Relaxed crystal structures

Hf2BBi (P63/mmc), relaxed in PBEsol:
{"group": "P6_3/mmc", "cell": {"a": 3.485, "c": 14.268}, "sites": [["Hf", "4f", "1/3", "2/3", 0.5856], ["B", "2a", 0, 0, 0], ["Bi", "2c", "1/3", "2/3", 0.25]]}
